Relaxed structures from a DFT study of Ni at the Σ9 (114)[1-10] symmetric tilt grain boundary in bcc Mo

They can include metastable forms and reference structures, such as a clean host or a free molecule. Learned potentials proposed many of the starting structures, and made any amorphous part.

A periodic cell (143 Mo and 1 Ni atoms), relaxed in r2SCAN with the first 20 atoms held:
144
Lattice="8.9117 0 0 0 9.4523 0 0 0 27.2938" pbc="T T T"
Mo 1.114 3.699 0.082
Mo 5.57 3.699 0.082
Mo 3.342 8.425 0.082
Mo 7.798 8.425 0.082
Mo 1.114 1.07 0.304
Mo 5.57 1.07 0.304
Mo 3.342 5.796 0.304
Mo 7.798 5.796 0.304
Mo 3.342 3.192 1.466
Mo 7.798 3.192 1.466
Mo 1.114 7.918 1.466
Mo 5.57 7.918 1.466
Mo 3.342 0.528 25.355
Mo 7.798 0.528 25.355
Mo 1.114 5.255 25.355
Mo 5.57 5.255 25.355
Mo 3.342 3.078 26.033
Mo 7.798 3.078 26.033
Mo 1.114 7.804 26.033
Mo 5.57 7.804 26.033
Mo 3.342 0.627 2.091
Mo 7.799 0.627 2.092
Mo 1.114 5.352 2.091
Mo 5.57 5.353 2.09
Mo 1.115 2.664 2.867
Mo 5.571 2.663 2.865
Mo 3.342 7.391 2.865
Mo 7.8 7.391 2.865
Mo 1.115 0.064 3.562
Mo 5.571 0.063 3.562
Mo 3.344 4.791 3.56
Mo 7.799 4.79 3.56
Mo 3.343 2.133 4.354
Mo 7.799 2.133 4.354
Mo 1.115 6.862 4.356
Mo 5.571 6.861 4.354
Mo 1.115 4.259 5.054
Mo 5.571 4.258 5.054
Mo 3.344 8.986 5.056
Mo 7.799 8.986 5.057
Mo 1.115 1.627 5.824
Mo 5.572 1.629 5.822
Mo 3.344 6.357 5.819
Mo 7.798 6.357 5.819
Mo 3.342 3.741 6.531
Mo 7.8 3.741 6.531
Mo 1.115 8.467 6.537
Mo 5.571 8.466 6.538
Mo 3.342 1.094 7.331
Mo 7.799 1.094 7.331
Mo 1.115 5.825 7.33
Mo 5.57 5.826 7.325
Mo 1.114 3.209 8.032
Mo 5.57 3.209 8.032
Mo 3.341 7.939 8.036
Mo 7.799 7.939 8.036
Mo 1.114 0.578 8.801
Mo 5.57 0.581 8.795
Mo 3.342 5.313 8.783
Mo 7.798 5.314 8.783
Mo 3.344 2.705 9.501
Mo 7.797 2.705 9.502
Mo 1.115 7.436 9.509
Mo 5.571 7.431 9.515
Mo 3.338 0.044 10.31
Mo 7.803 0.044 10.311
Mo 1.115 4.774 10.283
Mo 5.571 4.774 10.286
Mo 1.115 2.174 11.011
Mo 5.572 2.168 11.001
Mo 3.334 6.903 11.002
Mo 7.809 6.902 11.003
Mo 3.353 4.204 11.684
Mo 7.789 4.205 11.684
Mo 5.571 8.919 11.729
Mo 1.115 8.952 11.801
Mo 3.355 1.666 12.4
Mo 7.789 1.667 12.401
Mo 1.116 6.365 12.381
Mo 5.571 6.351 12.395
Ni 1.112 3.833 13.506
Mo 5.572 1.006 13.736
Mo 3.324 5.71 13.735
Mo 7.82 5.711 13.735
Mo 1.116 1.122 13.756
Mo 5.569 3.628 13.928
Mo 3.285 8.376 13.859
Mo 7.85 8.375 13.858
Mo 3.355 1.541 15.125
Mo 7.785 1.541 15.125
Mo 1.115 6.226 15.123
Mo 5.57 6.266 15.085
Mo 1.113 8.833 15.674
Mo 5.569 8.82 15.739
Mo 3.336 4.102 15.767
Mo 7.802 4.102 15.767
Mo 1.113 2.078 16.504
Mo 5.569 2.055 16.507
Mo 3.332 6.784 16.501
Mo 7.807 6.784 16.5
Mo 1.113 4.664 17.232
Mo 5.57 4.658 17.184
Mo 3.339 9.381 17.189
Mo 7.8 9.381 17.189
Mo 3.346 2.598 18.003
Mo 7.794 2.598 18.003
Mo 1.114 7.323 17.989
Mo 5.569 7.319 17.983
Mo 1.113 0.47 18.685
Mo 5.569 0.465 18.697
Mo 3.341 5.2 18.708
Mo 7.798 5.2 18.708
Mo 1.114 3.095 19.469
Mo 5.57 3.097 19.459
Mo 3.339 7.825 19.459
Mo 7.801 7.824 19.459
Mo 3.341 0.984 20.169
Mo 7.798 0.983 20.169
Mo 1.114 5.715 20.175
Mo 5.57 5.713 20.166
Mo 3.342 3.631 20.972
Mo 7.798 3.631 20.973
Mo 1.115 8.355 20.966
Mo 5.57 8.356 20.964
Mo 1.114 1.514 21.672
Mo 5.57 1.516 21.673
Mo 3.344 6.245 21.676
Mo 7.796 6.244 21.676
Mo 1.115 4.141 22.431
Mo 5.57 4.14 22.429
Mo 3.342 8.868 22.427
Mo 7.799 8.868 22.427
Mo 3.341 2.019 23.146
Mo 7.798 2.019 23.146
Mo 1.114 6.748 23.145
Mo 5.57 6.747 23.144
Mo 3.343 4.681 23.938
Mo 7.798 4.681 23.938
Mo 1.115 9.408 23.936
Mo 5.57 9.406 23.934
Mo 1.115 2.557 24.646
Mo 5.571 2.556 24.647
Mo 3.342 7.284 24.648
Mo 7.799 7.284 24.647

A periodic cell (143 Mo and 1 Ni atoms), relaxed in r2SCAN with the first 20 atoms held:
144
Lattice="8.9117 0 0 0 9.4523 0 0 0 27.2938" pbc="T T T"
Mo 1.114 3.699 0.082
Mo 5.57 3.699 0.082
Mo 3.342 8.425 0.082
Mo 7.798 8.425 0.082
Mo 1.114 1.07 0.304
Mo 5.57 1.07 0.304
Mo 3.342 5.796 0.304
Mo 7.798 5.796 0.304
Mo 3.342 3.192 1.466
Mo 7.798 3.192 1.466
Mo 1.114 7.918 1.466
Mo 5.57 7.918 1.466
Mo 3.342 0.528 25.355
Mo 7.798 0.528 25.355
Mo 1.114 5.255 25.355
Mo 5.57 5.255 25.355
Mo 3.342 3.078 26.033
Mo 7.798 3.078 26.033
Mo 1.114 7.804 26.033
Mo 5.57 7.804 26.033
Mo 3.343 0.626 2.099
Mo 7.798 0.625 2.1
Mo 1.114 5.35 2.098
Mo 5.571 5.351 2.096
Mo 1.116 2.664 2.873
Mo 5.571 2.663 2.873
Mo 3.342 7.388 2.872
Mo 7.8 7.389 2.872
Mo 1.115 0.063 3.57
Mo 5.571 0.062 3.569
Mo 3.342 4.788 3.57
Mo 7.8 4.787 3.571
Mo 3.342 2.13 4.367
Mo 7.799 2.13 4.366
Mo 1.115 6.859 4.364
Mo 5.57 6.858 4.362
Mo 1.115 4.254 5.069
Mo 5.571 4.255 5.065
Mo 3.342 8.982 5.068
Mo 7.799 8.982 5.068
Mo 1.114 1.625 5.838
Mo 5.571 1.623 5.836
Mo 3.342 6.35 5.833
Mo 7.8 6.35 5.834
Mo 1.115 8.462 6.548
Mo 5.57 8.463 6.549
Mo 3.343 3.735 6.554
Mo 7.798 3.735 6.553
Mo 1.114 5.818 7.343
Mo 5.57 5.821 7.341
Mo 3.338 1.091 7.352
Mo 7.802 1.091 7.351
Mo 5.57 3.206 8.042
Mo 1.114 3.201 8.068
Mo 3.34 7.936 8.057
Mo 7.798 7.936 8.056
Mo 1.113 0.577 8.83
Mo 5.568 0.58 8.816
Mo 3.341 5.3 8.809
Mo 7.796 5.3 8.808
Mo 3.339 2.69 9.54
Mo 7.799 2.69 9.54
Mo 1.114 7.419 9.512
Mo 5.569 7.427 9.519
Mo 3.332 0.035 10.34
Mo 7.806 0.034 10.339
Mo 1.113 4.754 10.313
Mo 5.569 4.769 10.308
Mo 5.57 2.173 10.997
Mo 3.335 6.898 11.017
Mo 7.804 6.898 11.016
Mo 1.114 2.144 11.093
Mo 3.339 4.191 11.75
Mo 7.799 4.192 11.749
Mo 5.569 8.925 11.742
Mo 1.113 8.949 11.822
Mo 3.328 1.655 12.44
Mo 7.813 1.656 12.439
Mo 1.114 6.383 12.391
Mo 5.57 6.385 12.392
Ni 1.114 1.026 13.743
Mo 5.571 1.065 13.739
Mo 3.324 5.758 13.736
Mo 7.817 5.758 13.736
Mo 1.11 3.675 13.798
Mo 5.568 3.697 13.937
Mo 3.216 8.483 13.858
Mo 7.919 8.483 13.859
Mo 7.82 1.549 15.061
Mo 3.32 1.55 15.061
Mo 1.114 6.296 15.116
Mo 5.569 6.304 15.085
Mo 3.341 4.114 15.71
Mo 7.796 4.114 15.709
Mo 1.114 8.875 15.66
Mo 5.569 8.858 15.72
Mo 1.113 2.07 16.411
Mo 5.569 2.084 16.507
Mo 3.334 6.822 16.479
Mo 7.805 6.822 16.479
Mo 1.113 4.673 17.183
Mo 5.569 4.684 17.175
Mo 3.336 9.405 17.169
Mo 7.803 9.405 17.169
Mo 3.342 2.604 17.96
Mo 7.798 2.604 17.96
Mo 1.114 7.327 17.994
Mo 5.57 7.337 17.979
Mo 1.113 0.485 18.666
Mo 5.569 0.486 18.677
Mo 3.341 5.205 18.679
Mo 7.798 5.205 18.679
Mo 1.114 3.105 19.427
Mo 5.57 3.11 19.45
Mo 3.341 7.838 19.438
Mo 7.798 7.838 19.438
Mo 3.339 0.998 20.152
Mo 7.801 0.998 20.152
Mo 1.114 5.722 20.16
Mo 5.57 5.726 20.156
Mo 3.344 3.639 20.95
Mo 7.797 3.639 20.95
Mo 1.115 8.366 20.957
Mo 5.57 8.369 20.954
Mo 1.114 1.526 21.659
Mo 5.57 1.523 21.662
Mo 3.342 6.25 21.663
Mo 7.798 6.25 21.662
Mo 1.115 4.148 22.415
Mo 5.57 4.148 22.419
Mo 3.341 8.875 22.417
Mo 7.8 8.875 22.417
Mo 3.341 2.025 23.138
Mo 7.798 2.024 23.138
Mo 1.114 6.753 23.138
Mo 5.57 6.752 23.138
Mo 3.342 4.684 23.927
Mo 7.8 4.684 23.927
Mo 1.114 9.411 23.929
Mo 5.571 9.41 23.93
Mo 1.115 2.561 24.64
Mo 5.571 2.559 24.639
Mo 3.342 7.285 24.641
Mo 7.799 7.285 24.641

A slab (144 Mo and 1 Ni atoms), relaxed in r2SCAN with the first 20 atoms held:
145
Lattice="8.9117 0 0 0 9.4523 0 0 0 38.85" pbc="T T F"
Mo 3.34 0.533 18.124
Mo 7.796 0.533 18.124
Mo 1.112 5.259 18.124
Mo 5.568 5.259 18.124
Mo 3.34 3.082 18.81
Mo 7.796 3.082 18.81
Mo 1.112 7.808 18.81
Mo 5.568 7.808 18.81
Mo 1.112 3.729 20.151
Mo 5.568 3.729 20.151
Mo 3.34 8.455 20.151
Mo 7.796 8.455 20.151
Mo 1.112 1.107 20.379
Mo 5.568 1.107 20.379
Mo 3.34 5.833 20.379
Mo 7.796 5.833 20.379
Mo 3.34 3.213 21.536
Mo 7.796 3.213 21.536
Mo 1.112 7.939 21.536
Mo 5.568 7.939 21.536
Ni 7.793 3.156 6.021
Mo 1.07 1.142 6.473
Mo 5.604 1.143 6.473
Mo 3.338 5.689 6.506
Mo 7.794 5.696 6.478
Mo 1.133 3.551 7.089
Mo 5.543 3.553 7.09
Mo 7.792 8.242 7.142
Mo 3.337 8.253 7.133
Mo 3.338 1.508 7.734
Mo 7.794 1.445 7.784
Mo 1.103 6.213 7.759
Mo 5.571 6.213 7.759
Mo 1.123 8.857 8.443
Mo 5.554 8.857 8.442
Mo 7.793 4.147 8.484
Mo 3.338 4.151 8.486
Mo 1.115 2.073 9.291
Mo 5.562 2.073 9.292
Mo 3.338 6.808 9.272
Mo 7.794 6.8 9.259
Mo 1.115 4.683 9.999
Mo 5.56 4.683 9.999
Mo 3.337 9.411 9.995
Mo 7.794 9.399 10.022
Mo 3.338 2.565 10.747
Mo 1.115 7.3 10.743
Mo 5.561 7.3 10.744
Mo 7.794 2.566 10.75
Mo 1.113 0.454 11.466
Mo 5.563 0.454 11.466
Mo 3.339 5.186 11.488
Mo 7.794 5.185 11.479
Mo 3.339 7.817 12.241
Mo 7.795 7.816 12.238
Mo 1.111 3.089 12.252
Mo 5.567 3.089 12.252
Mo 3.338 0.993 12.958
Mo 7.794 0.995 12.965
Mo 1.111 5.716 12.959
Mo 5.566 5.716 12.959
Mo 3.339 3.628 13.725
Mo 7.795 3.628 13.727
Mo 1.111 8.355 13.722
Mo 5.568 8.355 13.722
Mo 1.111 1.517 14.444
Mo 5.567 1.516 14.444
Mo 3.339 6.245 14.453
Mo 7.795 6.245 14.453
Mo 1.113 4.143 15.205
Mo 5.567 4.143 15.205
Mo 3.34 8.867 15.203
Mo 7.796 8.867 15.202
Mo 3.34 2.019 15.927
Mo 7.796 2.019 15.928
Mo 1.112 6.747 15.924
Mo 5.569 6.747 15.924
Mo 3.341 4.677 16.702
Mo 7.797 4.677 16.701
Mo 1.113 9.402 16.705
Mo 5.569 9.402 16.704
Mo 1.113 2.557 17.422
Mo 5.569 2.557 17.422
Mo 3.341 7.282 17.427
Mo 7.797 7.282 17.427
Mo 3.34 0.647 22.167
Mo 7.796 0.647 22.167
Mo 1.112 5.373 22.167
Mo 5.568 5.374 22.167
Mo 1.113 2.684 22.931
Mo 5.569 2.684 22.931
Mo 3.341 7.41 22.932
Mo 7.797 7.41 22.932
Mo 1.113 0.084 23.63
Mo 5.568 0.084 23.63
Mo 3.34 4.81 23.63
Mo 7.796 4.81 23.63
Mo 3.339 2.155 24.423
Mo 7.795 2.155 24.423
Mo 1.111 6.881 24.423
Mo 5.567 6.881 24.423
Mo 1.111 4.278 25.135
Mo 5.567 4.278 25.135
Mo 3.339 9.004 25.135
Mo 7.795 9.004 25.135
Mo 1.111 1.647 25.885
Mo 5.567 1.647 25.885
Mo 3.339 6.373 25.885
Mo 7.795 6.372 25.885
Mo 3.339 3.756 26.596
Mo 7.795 3.756 26.596
Mo 1.111 8.482 26.596
Mo 5.567 8.482 26.596
Mo 3.338 1.114 27.388
Mo 7.794 1.114 27.388
Mo 1.111 5.84 27.388
Mo 5.566 5.84 27.388
Mo 1.11 3.23 28.105
Mo 5.566 3.23 28.105
Mo 3.338 7.956 28.105
Mo 7.794 7.956 28.105
Mo 1.109 0.617 28.847
Mo 5.565 0.617 28.847
Mo 3.337 5.343 28.847
Mo 7.793 5.343 28.847
Mo 3.338 2.736 29.562
Mo 7.794 2.736 29.562
Mo 1.11 7.462 29.562
Mo 5.566 7.462 29.562
Mo 3.338 0.07 30.402
Mo 7.794 0.07 30.402
Mo 1.11 4.796 30.402
Mo 5.566 4.796 30.402
Mo 1.11 2.155 31.094
Mo 5.566 2.155 31.094
Mo 3.338 6.881 31.094
Mo 7.794 6.881 31.094
Mo 3.337 4.173 31.713
Mo 7.793 4.173 31.713
Mo 1.109 8.899 31.713
Mo 5.565 8.899 31.713
Mo 3.338 1.714 32.356
Mo 7.794 1.714 32.356
Mo 1.11 6.44 32.356
Mo 5.566 6.44 32.356

A slab (143 Mo and 1 Ni atoms), relaxed in r2SCAN with the first 20 atoms held:
144
Lattice="8.9117 0 0 0 9.4523 0 0 0 38.85" pbc="T T F"
Mo 3.34 0.533 18.124
Mo 7.796 0.533 18.124
Mo 1.112 5.259 18.124
Mo 5.568 5.259 18.124
Mo 3.34 3.082 18.81
Mo 7.796 3.082 18.81
Mo 1.112 7.808 18.81
Mo 5.568 7.808 18.81
Mo 1.112 3.729 20.151
Mo 5.568 3.729 20.151
Mo 3.34 8.455 20.151
Mo 7.796 8.455 20.151
Mo 1.112 1.107 20.379
Mo 5.568 1.107 20.379
Mo 3.34 5.833 20.379
Mo 7.796 5.833 20.379
Mo 3.34 3.213 21.536
Mo 7.796 3.213 21.536
Mo 1.112 7.939 21.536
Mo 5.568 7.939 21.536
Mo 5.565 1.075 6.481
Mo 3.338 5.781 6.512
Mo 7.795 5.777 6.511
Ni 1.109 1.073 6.796
Mo 5.566 3.534 7.137
Mo 3.289 8.279 7.146
Mo 7.844 8.28 7.147
Mo 1.11 3.6 7.155
Mo 3.407 1.494 7.771
Mo 7.726 1.493 7.77
Mo 1.111 6.213 7.772
Mo 5.566 6.249 7.761
Mo 3.332 4.147 8.45
Mo 7.802 4.148 8.45
Mo 1.111 8.787 8.503
Mo 5.566 8.851 8.451
Mo 1.111 2.077 9.244
Mo 5.566 2.07 9.281
Mo 3.347 6.801 9.291
Mo 7.787 6.801 9.291
Mo 1.11 4.682 10.012
Mo 5.565 4.678 10.005
Mo 3.341 9.417 9.999
Mo 7.79 9.417 9.998
Mo 3.329 2.57 10.749
Mo 7.804 2.57 10.749
Mo 1.11 7.294 10.754
Mo 5.567 7.297 10.751
Mo 1.111 0.456 11.467
Mo 5.567 0.459 11.471
Mo 3.338 5.183 11.477
Mo 7.795 5.182 11.477
Mo 1.111 3.084 12.237
Mo 5.567 3.088 12.242
Mo 3.337 7.818 12.248
Mo 7.797 7.818 12.247
Mo 3.339 0.992 12.961
Mo 7.795 0.993 12.962
Mo 1.111 5.715 12.969
Mo 5.566 5.721 12.96
Mo 3.342 3.628 13.727
Mo 7.792 3.628 13.727
Mo 1.111 8.353 13.723
Mo 5.567 8.358 13.728
Mo 1.111 1.518 14.447
Mo 5.567 1.515 14.447
Mo 3.34 6.243 14.448
Mo 7.795 6.242 14.449
Mo 1.113 4.141 15.201
Mo 5.568 4.14 15.201
Mo 3.34 8.868 15.206
Mo 7.796 8.868 15.205
Mo 3.34 2.021 15.925
Mo 7.797 2.021 15.926
Mo 1.112 6.747 15.93
Mo 5.568 6.744 15.927
Mo 3.34 4.676 16.705
Mo 7.798 4.676 16.705
Mo 1.113 9.403 16.701
Mo 5.569 9.403 16.704
Mo 1.113 2.555 17.426
Mo 5.569 2.557 17.424
Mo 3.341 7.282 17.424
Mo 7.798 7.282 17.424
Mo 3.34 0.647 22.167
Mo 7.796 0.647 22.167
Mo 1.112 5.373 22.167
Mo 5.568 5.373 22.167
Mo 1.113 2.684 22.931
Mo 5.569 2.684 22.932
Mo 3.341 7.41 22.931
Mo 7.797 7.41 22.932
Mo 1.113 0.084 23.63
Mo 5.568 0.084 23.63
Mo 3.341 4.81 23.63
Mo 7.796 4.81 23.63
Mo 3.339 2.155 24.424
Mo 7.795 2.155 24.424
Mo 1.111 6.881 24.423
Mo 5.567 6.881 24.423
Mo 1.111 4.278 25.135
Mo 5.567 4.278 25.135
Mo 3.339 9.004 25.135
Mo 7.795 9.004 25.135
Mo 1.111 1.647 25.885
Mo 5.567 1.647 25.885
Mo 3.339 6.373 25.885
Mo 7.795 6.373 25.885
Mo 3.339 3.756 26.596
Mo 7.795 3.756 26.596
Mo 1.111 8.482 26.596
Mo 5.567 8.482 26.596
Mo 3.339 1.114 27.388
Mo 7.795 1.114 27.388
Mo 1.111 5.84 27.388
Mo 5.567 5.84 27.388
Mo 1.11 3.23 28.105
Mo 5.566 3.23 28.105
Mo 3.338 7.956 28.105
Mo 7.794 7.956 28.105
Mo 1.109 0.617 28.847
Mo 5.565 0.617 28.847
Mo 3.337 5.343 28.847
Mo 7.793 5.343 28.847
Mo 3.339 2.736 29.562
Mo 7.795 2.736 29.562
Mo 1.111 7.462 29.562
Mo 5.567 7.462 29.562
Mo 3.338 0.07 30.402
Mo 7.794 0.07 30.402
Mo 1.111 4.796 30.401
Mo 5.566 4.796 30.401
Mo 1.11 2.155 31.094
Mo 5.566 2.155 31.094
Mo 3.338 6.881 31.094
Mo 7.794 6.881 31.094
Mo 3.337 4.173 31.713
Mo 7.793 4.173 31.713
Mo 1.109 8.899 31.713
Mo 5.565 8.899 31.713
Mo 3.338 1.714 32.356
Mo 7.794 1.714 32.356
Mo 1.111 6.44 32.356
Mo 5.566 6.441 32.356

A slab (143 Mo and 1 Ni atoms), relaxed in r2SCAN with the first 20 atoms held:
144
Lattice="8.9117 0 0 0 9.4523 0 0 0 38.85" pbc="T T F"
Mo 3.34 0.533 18.124
Mo 7.796 0.533 18.124
Mo 1.112 5.259 18.124
Mo 5.568 5.259 18.124
Mo 3.34 3.082 18.81
Mo 7.796 3.082 18.81
Mo 1.112 7.808 18.81
Mo 5.568 7.808 18.81
Mo 1.112 3.729 20.151
Mo 5.568 3.729 20.151
Mo 3.34 8.455 20.151
Mo 7.796 8.455 20.151
Mo 1.112 1.107 20.379
Mo 5.568 1.107 20.379
Mo 3.34 5.833 20.379
Mo 7.796 5.833 20.379
Mo 3.34 3.213 21.536
Mo 7.796 3.213 21.536
Mo 1.112 7.939 21.536
Mo 5.568 7.939 21.536
Mo 1.112 1.049 6.496
Mo 5.568 1.049 6.496
Mo 3.34 5.775 6.496
Mo 7.796 5.775 6.496
Mo 1.11 3.507 7.136
Mo 5.566 3.507 7.136
Mo 3.338 8.233 7.136
Mo 7.794 8.234 7.136
Mo 3.338 1.495 7.758
Mo 7.794 1.495 7.758
Mo 1.11 6.221 7.758
Mo 5.566 6.221 7.758
Mo 3.339 4.135 8.453
Mo 7.795 4.135 8.453
Mo 1.111 8.861 8.453
Mo 5.567 8.861 8.453
Mo 1.111 2.074 9.286
Mo 5.567 2.074 9.286
Mo 3.339 6.8 9.286
Mo 7.795 6.8 9.286
Mo 1.11 4.682 10.005
Mo 5.566 4.682 10.005
Mo 3.338 9.408 10.005
Mo 7.794 9.408 10.005
Mo 3.339 2.569 10.749
Mo 7.795 2.569 10.749
Mo 1.111 7.295 10.749
Mo 5.567 7.295 10.749
Mo 1.111 0.454 11.473
Mo 5.567 0.454 11.473
Mo 3.339 5.18 11.473
Mo 7.795 5.18 11.473
Mo 1.111 3.088 12.247
Mo 5.567 3.088 12.247
Mo 3.34 7.814 12.247
Mo 7.795 7.814 12.248
Mo 3.339 0.989 12.961
Mo 7.795 0.989 12.961
Mo 1.111 5.715 12.961
Mo 5.567 5.715 12.961
Mo 3.339 3.627 13.724
Mo 7.795 3.627 13.723
Mo 1.111 8.353 13.724
Mo 5.567 8.353 13.724
Mo 1.112 1.516 14.447
Mo 5.568 1.516 14.447
Mo 3.34 6.242 14.447
Mo 7.795 6.242 14.447
Mo 1.112 4.14 15.204
Mo 5.568 4.14 15.204
Mo 3.34 8.866 15.204
Mo 7.796 8.866 15.204
Mo 3.341 2.018 15.926
Mo 7.796 2.018 15.926
Mo 1.113 6.745 15.926
Mo 5.569 6.745 15.926
Mo 3.341 4.675 16.703
Mo 7.797 4.675 16.703
Mo 1.113 9.401 16.703
Mo 5.569 9.401 16.703
Mo 1.113 2.556 17.424
Mo 5.569 2.556 17.424
Mo 3.341 7.282 17.424
Mo 7.797 7.282 17.425
Mo 3.34 0.646 22.169
Mo 7.796 0.65 22.164
Mo 1.113 5.374 22.165
Mo 5.566 5.374 22.166
Mo 1.114 2.685 22.932
Mo 5.568 2.685 22.932
Mo 3.341 7.41 22.935
Mo 7.797 7.41 22.937
Mo 1.113 0.085 23.627
Mo 5.568 0.085 23.627
Mo 3.341 4.809 23.633
Mo 7.796 4.811 23.628
Mo 3.339 2.157 24.422
Mo 7.795 2.156 24.424
Mo 1.113 6.882 24.424
Mo 5.566 6.882 24.424
Mo 1.11 4.282 25.132
Mo 5.569 4.282 25.132
Mo 3.339 9.006 25.139
Mo 7.795 9.004 25.13
Mo 1.111 1.651 25.886
Mo 5.567 1.651 25.885
Mo 3.339 6.375 25.892
Mo 7.795 6.373 25.898
Mo 3.339 3.759 26.606
Mo 7.795 3.762 26.593
Mo 1.112 8.485 26.592
Mo 5.566 8.485 26.593
Mo 3.339 1.118 27.385
Mo 7.795 1.113 27.375
Mo 1.111 5.84 27.391
Mo 5.566 5.84 27.391
Mo 1.105 3.236 28.105
Mo 5.572 3.237 28.105
Mo 7.795 7.948 28.101
Mo 3.338 7.957 28.115
Mo 1.118 0.623 28.847
Mo 5.558 0.624 28.846
Mo 7.793 5.325 28.873
Mo 3.338 5.351 28.858
Mo 7.795 2.717 29.541
Mo 3.338 2.738 29.574
Mo 1.111 7.464 29.566
Mo 5.566 7.464 29.565
Mo 3.338 0.091 30.406
Mo 7.795 0.066 30.363
Mo 1.127 4.836 30.398
Mo 5.549 4.835 30.399
Mo 1.059 2.174 31.079
Mo 5.618 2.173 31.079
Mo 3.338 6.896 31.127
Mo 7.794 6.877 31.093
Ni 7.794 4.189 31.5
Mo 3.339 4.148 31.685
Mo 1.081 8.929 31.719
Mo 5.594 8.931 31.718
Mo 7.795 1.503 32.325
Mo 3.338 1.701 32.341
Mo 1.081 6.428 32.345
Mo 5.594 6.43 32.345
